Relaxed crystal structures

ZrTiCo (Imma), relaxed in r2SCAN:
{"group": "Imma", "cell": {"a": 5.31, "b": 5.46, "c": 6.674}, "sites": [["Zr", "4e", 0, 0.25, 0.609], ["Ti", "4a", 0, 0, 0], ["Co", "4c", 0.25, 0.25, 0.25]]}

ZrMnOs (Imma), relaxed in r2SCAN:
{"group": "Imma", "cell": {"a": 5.12, "b": 5.191, "c": 7.376}, "sites": [["Zr", "4e", 0, 0.25, 0.6264], ["Mn", "4c", 0.25, 0.25, 0.25], ["Os", "4a", 0, 0, 0]]}
